Relaxed structures: GaTaO4

Films of GaTaO4 with (010) faces were cut to different thicknesses. Each has the bulk's composition, and bare surfaces. The in-plane lattice was held at the bulk's, and all atoms relaxed.

GaTaO4 (P2/c), relaxed in r2SCAN+rVV10:
{"group": "P2/c", "cell": {"a": 4.584, "b": 5.558, "c": 4.955, "beta": 90.63}, "sites": [["Ga", "2e", 0, 0.1621, 0.75], ["O", "4g", 0.2293, 0.1129, 0.4213], ["O", "4g", 0.2709, 0.3868, 0.9192], ["Ta", "2f", 0.5, 0.3196, 0.25]]}

The (010) surface of GaTaO4 (P2/c), 5.6 Å film, relaxed in HSE06:
12
Lattice="4.9634 0.0046 0 -0.036 4.5959 0 0 0 17.3141" pbc="T T F"
O 2.667 1.116 6.496
O 4.743 3.487 6.496
Ga 1.241 0.001 7.088
Ta 3.705 2.301 7.519
O 0.303 1.246 8.078
O 2.143 3.352 8.078
O 2.785 1.248 9.236
O 4.625 3.355 9.236
Ta 1.223 2.299 9.795
Ga 3.723 0.003 10.226
O 0.185 1.114 10.818
O 2.261 3.485 10.818

The (010) surface of GaTaO4 (P2/c), 5.6 Å film, relaxed in PBEsol:
12
Lattice="4.966 -0.0004 0 -0.0406 4.5973 0 0 0 17.3141" pbc="T T F"
O 2.667 1.109 6.489
O 4.741 3.488 6.489
Ga 1.242 0 7.091
Ta 3.704 2.298 7.522
O 0.302 1.245 8.088
O 2.14 3.352 8.088
O 2.785 1.245 9.226
O 4.623 3.351 9.226
Ta 1.221 2.299 9.792
Ga 3.725 0 10.224
O 0.184 1.109 10.825
O 2.258 3.488 10.825

The (010) surface of GaTaO4 (P2/c), 5.6 Å film, relaxed in r2SCAN:
12
Lattice="4.966 -0.0011 0 -0.0413 4.5942 0 0 0 17.3141" pbc="T T F"
O 2.664 1.109 6.488
O 4.744 3.483 6.488
Ga 1.242 0 7.088
Ta 3.704 2.296 7.517
O 0.3 1.241 8.079
O 2.142 3.353 8.079
O 2.783 1.24 9.235
O 4.625 3.352 9.235
Ta 1.221 2.297 9.798
Ga 3.725 -0.001 10.226
O 0.181 1.11 10.826
O 2.261 3.484 10.826

The (010) surface of GaTaO4 (P2/c), 5.6 Å film, relaxed in r2SCAN+rVV10:
12
Lattice="4.9545 -0.0054 0 -0.0452 4.5838 0 0 0 17.3141" pbc="T T F"
O 2.656 1.103 6.486
O 4.73 3.473 6.486
Ga 1.239 -0.001 7.089
Ta 3.693 2.288 7.519
O 0.298 1.236 8.083
O 2.134 3.345 8.083
O 2.776 1.234 9.231
O 4.611 3.342 9.231
Ta 1.216 2.291 9.795
Ga 3.716 -0.004 10.225
O 0.179 1.106 10.828
O 2.253 3.475 10.828

The (010) surface of GaTaO4 (P2/c), 11.2 Å film, relaxed in HSE06:
24
Lattice="4.9634 0.0046 0 -0.036 4.5959 0 0 0 22.89" pbc="T T F"
O 2.456 1.304 6.502
O -0.01 3.294 6.502
Ga 1.241 0.001 7.228
Ta 3.705 2.301 7.469
O 4.85 0.91 8.134
O 2.559 3.692 8.134
O 2.44 1.362 9.261
O 0.006 3.236 9.261
Ga 3.723 0.003 9.701
Ta 1.223 2.299 10.396
O 4.643 1.187 10.929
O 2.766 3.415 10.929
O 2.162 1.185 11.961
O 0.284 3.413 11.961
Ta 3.705 2.301 12.494
Ga 1.241 0.001 13.189
O 4.922 1.364 13.629
O 2.487 3.239 13.629
O 2.368 0.908 14.756
O 0.077 3.69 14.756
Ta 1.223 2.299 15.421
Ga 3.723 0.003 15.662
O 4.937 1.306 16.388
O 2.472 3.296 16.388

The (010) surface of GaTaO4 (P2/c), 11.2 Å film, relaxed in PBEsol:
24
Lattice="4.966 -0.0004 0 -0.0406 4.5973 0 0 0 22.89" pbc="T T F"
O 2.459 1.301 6.523
O -0.017 3.296 6.523
Ga 1.242 0 7.241
Ta 3.704 2.298 7.511
O 4.869 0.905 8.176
O 2.539 3.692 8.176
O 2.47 1.381 9.257
O -0.027 3.216 9.257
Ga 3.725 0 9.714
Ta 1.221 2.299 10.394
O 4.645 1.177 10.955
O 2.763 3.42 10.955
O 2.162 1.177 11.935
O 0.28 3.42 11.935
Ta 3.704 2.298 12.496
Ga 1.242 0 13.176
O 4.953 1.381 13.633
O 2.456 3.216 13.633
O 2.386 0.905 14.714
O 0.056 3.692 14.714
Ta 1.221 2.299 15.379
Ga 3.725 0 15.649
O 4.942 1.301 16.367
O 2.466 3.296 16.367

The (010) surface of GaTaO4 (P2/c), 11.2 Å film, relaxed in r2SCAN:
24
Lattice="4.966 -0.0011 0 -0.0413 4.5942 0 0 0 22.89" pbc="T T F"
O 2.451 1.298 6.498
O -0.009 3.296 6.498
Ga 1.242 0 7.234
Ta 3.704 2.296 7.468
O 4.854 0.905 8.14
O 2.554 3.688 8.14
O 2.442 1.357 9.255
O -0.001 3.237 9.255
Ga 3.725 -0.001 9.7
Ta 1.221 2.297 10.391
O 4.642 1.177 10.931
O 2.766 3.415 10.931
O 2.159 1.178 11.959
O 0.283 3.416 11.959
Ta 3.704 2.296 12.499
Ga 1.242 0 13.19
O 4.925 1.356 13.635
O 2.482 3.236 13.635
O 2.371 0.906 14.75
O 0.071 3.688 14.75
Ta 1.221 2.297 15.422
Ga 3.725 -0.001 15.656
O 4.934 1.297 16.392
O 2.474 3.295 16.392

The (010) surface of GaTaO4 (P2/c), 11.2 Å film, relaxed in r2SCAN+rVV10:
24
Lattice="4.9545 -0.0054 0 -0.0452 4.5838 0 0 0 22.89" pbc="T T F"
O 2.446 1.291 6.513
O -0.013 3.29 6.513
Ga 1.239 -0.001 7.246
Ta 3.693 2.288 7.492
O 4.85 0.9 8.163
O 2.536 3.676 8.163
O 2.446 1.357 9.258
O -0.014 3.224 9.258
Ga 3.716 -0.004 9.711
Ta 1.216 2.291 10.389
O 4.631 1.168 10.941
O 2.756 3.408 10.941
O 2.154 1.17 11.949
O 0.278 3.411 11.949
Ta 3.693 2.288 12.501
Ga 1.239 -0.001 13.179
O 4.924 1.354 13.632
O 2.463 3.222 13.632
O 2.373 0.903 14.727
O 0.059 3.678 14.727
Ta 1.216 2.291 15.398
Ga 3.716 -0.004 15.644
O 4.923 1.288 16.377
O 2.464 3.287 16.377

The (010) surface of GaTaO4 (P2/c), 16.7 Å film, relaxed in HSE06:
36
Lattice="4.9634 0.0046 0 -0.036 4.5959 0 0 0 28.466" pbc="T T F"
O 2.451 1.306 6.493
O -0.005 3.292 6.493
Ga 1.241 0.001 7.229
Ta 3.705 2.301 7.451
O 4.841 0.911 8.117
O 2.569 3.692 8.117
O 2.422 1.348 9.275
O 0.024 3.251 9.275
Ga 3.723 0.003 9.684
Ta 1.223 2.299 10.414
O 4.639 1.182 10.906
O 2.77 3.421 10.906
O 2.085 1.256 12.053
O 0.361 3.343 12.053
Ta 3.705 2.301 12.469
Ga 1.241 0.001 13.307
O 4.556 1.063 13.624
O 2.853 3.54 13.624
O 2.074 1.061 14.842
O 0.372 3.537 14.842
Ga 3.723 0.003 15.159
Ta 1.223 2.299 15.997
O 4.566 1.258 16.413
O 2.843 3.345 16.413
O 2.157 1.179 17.56
O 0.288 3.419 17.56
Ta 3.705 2.301 18.052
Ga 1.241 0.001 18.782
O 4.903 1.35 19.191
O 2.506 3.253 19.191
O 2.359 0.909 20.349
O 0.087 3.69 20.349
Ta 1.223 2.299 21.015
Ga 3.723 0.003 21.237
O 4.933 1.308 21.973
O 2.476 3.295 21.973

The (010) surface of GaTaO4 (P2/c), 16.7 Å film, relaxed in PBEsol:
36
Lattice="4.966 -0.0004 0 -0.0406 4.5973 0 0 0 28.466" pbc="T T F"
O 2.453 1.305 6.511
O -0.011 3.292 6.511
Ga 1.242 0 7.238
Ta 3.704 2.298 7.492
O 4.857 0.903 8.153
O 2.551 3.694 8.153
O 2.448 1.367 9.27
O -0.005 3.23 9.27
Ga 3.725 0 9.693
Ta 1.221 2.299 10.412
O 4.645 1.168 10.926
O 2.764 3.429 10.926
O 2.083 1.248 12.04
O 0.359 3.349 12.04
Ta 3.704 2.298 12.467
Ga 1.242 0 13.305
O 4.559 1.062 13.634
O 2.849 3.534 13.634
O 2.076 1.063 14.832
O 0.366 3.535 14.832
Ga 3.725 0 15.161
Ta 1.221 2.299 15.999
O 4.566 1.248 16.426
O 2.842 3.349 16.426
O 2.162 1.168 17.54
O 0.281 3.429 17.54
Ta 3.704 2.298 18.054
Ga 1.242 0 18.773
O 4.931 1.367 19.196
O 2.478 3.229 19.196
O 2.374 0.903 20.313
O 0.068 3.694 20.313
Ta 1.221 2.299 20.974
Ga 3.725 0 21.228
O 4.936 1.305 21.955
O 2.472 3.292 21.955

The (010) surface of GaTaO4 (P2/c), 16.7 Å film, relaxed in r2SCAN:
36
Lattice="4.966 -0.0011 0 -0.0413 4.5942 0 0 0 28.466" pbc="T T F"
O 2.446 1.301 6.489
O -0.004 3.293 6.489
Ga 1.242 0 7.234
Ta 3.704 2.296 7.452
O 4.844 0.904 8.122
O 2.563 3.688 8.122
O 2.424 1.345 9.268
O 0.017 3.249 9.268
Ga 3.725 -0.001 9.681
Ta 1.221 2.297 10.409
O 4.638 1.17 10.906
O 2.77 3.423 10.906
O 2.082 1.247 12.051
O 0.359 3.347 12.051
Ta 3.704 2.296 12.471
Ga 1.242 0 13.308
O 4.56 1.058 13.629
O 2.848 3.534 13.629
O 2.077 1.059 14.837
O 0.365 3.535 14.837
Ga 3.725 -0.001 15.158
Ta 1.221 2.297 15.995
O 4.565 1.246 16.415
O 2.842 3.346 16.415
O 2.155 1.17 17.56
O 0.287 3.423 17.56
Ta 3.704 2.296 18.057
Ga 1.242 0 18.785
O 4.907 1.344 19.198
O 2.5 3.248 19.198
O 2.361 0.905 20.344
O 0.08 3.689 20.344
Ta 1.221 2.297 21.014
Ga 3.725 -0.001 21.232
O 4.929 1.3 21.977
O 2.479 3.293 21.977

The (010) surface of GaTaO4 (P2/c), 16.7 Å film, relaxed in r2SCAN+rVV10:
36
Lattice="4.9545 -0.0054 0 -0.0452 4.5838 0 0 0 28.466" pbc="T T F"
O 2.44 1.294 6.513
O -0.008 3.287 6.513
Ga 1.239 -0.001 7.255
Ta 3.693 2.288 7.484
O 4.839 0.898 8.153
O 2.548 3.678 8.153
O 2.427 1.345 9.279
O 0.005 3.236 9.279
Ga 3.716 -0.004 9.698
Ta 1.216 2.291 10.416
O 4.628 1.159 10.923
O 2.759 3.417 10.923
O 2.076 1.239 12.052
O 0.356 3.342 12.052
Ta 3.693 2.288 12.48
Ga 1.239 -0.001 13.307
O 4.553 1.053 13.637
O 2.834 3.522 13.637
O 2.076 1.056 14.829
O 0.357 3.525 14.829
Ga 3.716 -0.004 15.159
Ta 1.216 2.291 15.986
O 4.553 1.236 16.414
O 2.833 3.34 16.414
O 2.15 1.162 17.543
O 0.282 3.419 17.543
Ta 3.693 2.288 18.05
Ga 1.239 -0.001 18.768
O 4.904 1.342 19.187
O 2.482 3.233 19.187
O 2.362 0.901 20.313
O 0.07 3.68 20.313
Ta 1.216 2.291 20.982
Ga 3.716 -0.004 21.211
O 4.917 1.292 21.953
O 2.47 3.284 21.953
